Relaxed crystal structures

Cu2InAlSe2S2 (P1), relaxed in r2SCAN:
{"group": "P1", "cell": {"a": 5.549, "b": 5.551, "c": 6.771, "alpha": 114.16, "beta": 113.85, "gamma": 89.99}, "sites": [["Cu", "1a", 0, 0, 0], ["Cu", "1a", 0.2832, 0.7797, 0.4997], ["In", "1a", 0.7431, 0.2795, 0.4994], ["Al", "1a", 0.5016, 0.5426, 0.9993], ["Se", "1a", 0.1521, 0.1461, 0.7635], ["Se", "1a", 0.8877, 0.4157, 0.2354], ["S", "1a", 0.3633, 0.8808, 0.2343], ["S", "1a", 0.6178, 0.6704, 0.7644]]}

Hf2Pt2Cu2InAl (P-4m2), relaxed in r2SCAN:
{"group": "P-4m2", "cell": {"a": 4.503, "c": 6.427}, "sites": [["In", "1a", 0, 0, 0], ["Al", "1c", 0.5, 0.5, 0.5], ["Hf", "1b", 0.5, 0.5, 0], ["Hf", "1d", 0, 0, 0.5], ["Pt", "2g", 0, 0.5, 0.2666], ["Cu", "2g", 0, 0.5, 0.7335]]}

Hf3Pt3CuInSn2 (Imm2), relaxed in r2SCAN:
{"group": "Imm2", "cell": {"a": 4.496, "b": 13.555, "c": 6.426}, "sites": [["In", "2a", 0, 0, 0], ["Sn", "4d", 0, 0.3315, 0.01], ["Hf", "2a", 0, 0, 0.513], ["Hf", "4d", 0, 0.332, 0.5023], ["Pt", "2b", 0, 0.5, 0.253], ["Pt", "4d", 0, 0.1655, 0.2586], ["Cu", "2b", 0, 0.5, 0.7464]]}

HfTa2Ir2CuInSn2 (Imm2), relaxed in r2SCAN:
{"group": "Imm2", "cell": {"a": 4.369, "b": 13.144, "c": 6.197}, "sites": [["In", "2a", 0, 0, 0], ["Sn", "4d", 0, 0.3372, 0.0132], ["Hf", "2a", 0, 0, 0.5017], ["Ta", "4d", 0, 0.3324, 0.5139], ["Cu", "2b", 0, 0.5, 0.2651], ["Ir", "4d", 0, 0.1716, 0.2581]]}

HfTa2Co2CuInSn2 (Imm2), relaxed in r2SCAN:
{"group": "Imm2", "cell": {"a": 4.228, "b": 12.733, "c": 6.015}, "sites": [["In", "2a", 0, 0, 0], ["Sn", "4d", 0, 0.3316, 0.0001], ["Hf", "2a", 0, 0, 0.4852], ["Ta", "4d", 0, 0.3304, 0.5091], ["Cu", "2b", 0, 0.5, 0.2542], ["Co", "4d", 0, 0.1727, 0.2513]]}

TiTa2Co2CuInSn2 (Imm2), relaxed in r2SCAN:
{"group": "Imm2", "cell": {"a": 4.195, "b": 12.603, "c": 5.962}, "sites": [["In", "2a", 0, 0, 0], ["Sn", "4d", 0, 0.3345, 0.0057], ["Ti", "2a", 0, 0, 0.481], ["Ta", "4d", 0, 0.3298, 0.5128], ["Cu", "2b", 0, 0.5, 0.2516], ["Co", "4d", 0, 0.17, 0.2563]]}

HfTa2Fe2CuInSb2 (Imm2), relaxed in r2SCAN:
{"group": "Imm2", "cell": {"a": 4.228, "b": 12.714, "c": 6.027}, "sites": [["In", "2a", 0, 0, 0], ["Sb", "4d", 0, 0.3299, -0.0019], ["Hf", "2a", 0, 0, 0.4836], ["Ta", "4d", 0, 0.3312, 0.5108], ["Cu", "2b", 0, 0.5, 0.2504], ["Fe", "4d", 0, 0.1748, 0.2557]]}

HfTa2Co2CuInSn2 (P3m1), relaxed in r2SCAN:
{"group": "P3m1", "cell": {"a": 4.236, "c": 10.398}, "sites": [["In", "1a", 0, 0, 0], ["Sn", "1c", "2/3", "1/3", 0.3264], ["Sn", "1b", "1/3", "2/3", 0.6527], ["Co", "1a", 0, 0, 0.2484], ["Co", "1c", "2/3", "1/3", 0.5714], ["Cu", "1b", "1/3", "2/3", 0.9133], ["Ta", "1a", 0, 0, 0.4919], ["Hf", "1c", "2/3", "1/3", 0.8209], ["Ta", "1b", "1/3", "2/3", 0.1673]]}

HfTa2Co2CuInSnGe (P3m1), relaxed in r2SCAN:
{"group": "P3m1", "cell": {"a": 4.169, "c": 10.296}, "sites": [["In", "1a", 0, 0, 0], ["Ge", "1c", "2/3", "1/3", 0.3239], ["Sn", "1b", "1/3", "2/3", 0.6467], ["Co", "1a", 0, 0, 0.2498], ["Co", "1c", "2/3", "1/3", 0.5593], ["Cu", "1b", "1/3", "2/3", 0.9121], ["Ta", "1a", 0, 0, 0.4813], ["Hf", "1c", "2/3", "1/3", 0.8164], ["Ta", "1b", "1/3", "2/3", 0.1733]]}

HfTa2Co2CuInSn2 (P3m1), relaxed in r2SCAN:
{"group": "P3m1", "cell": {"a": 4.237, "c": 20.789}, "sites": [["In", "1a", 0, 0, 0], ["Ta", "1b", "1/3", "2/3", 0.0836], ["Co", "1a", 0, 0, 0.1242], ["Sn", "1c", "2/3", "1/3", 0.1635], ["Ta", "1a", 0, 0, 0.2456], ["Co", "1c", "2/3", "1/3", 0.2865], ["Sn", "1b", "1/3", "2/3", 0.3264], ["Ta", "1c", "2/3", "1/3", 0.4084], ["Co", "1b", "1/3", "2/3", 0.4493], ["Sn", "1a", 0, 0, 0.4889], ["Ta", "1b", "1/3", "2/3", 0.5716], ["Co", "1a", 0, 0, 0.6114], ["Sn", "1c", "2/3", "1/3", 0.6519], ["Hf", "1a", 0, 0, 0.7366], ["Cu", "1c", "2/3", "1/3", 0.7819], ["In", "1b", "1/3", "2/3", 0.8263], ["Hf", "1c", "2/3", "1/3", 0.9111], ["Cu", "1b", "1/3", "2/3", 0.9565]]}

HfTa2Co2CuInSn2 (Amm2), relaxed in r2SCAN:
{"group": "Amm2", "cell": {"a": 3.215, "b": 12.919, "c": 7.278}, "sites": [["Hf", "2b", 0.5, 0, 0.595], ["Ta", "4e", 0.5, 0.3119, 0.6756], ["In", "2a", 0, 0, 0.2593], ["Sn", "4d", 0, 0.1473, 0.8417], ["Co", "4d", 0, 0.3356, -0.0177], ["Cu", "2b", 0.5, 0, -0.0219]]}
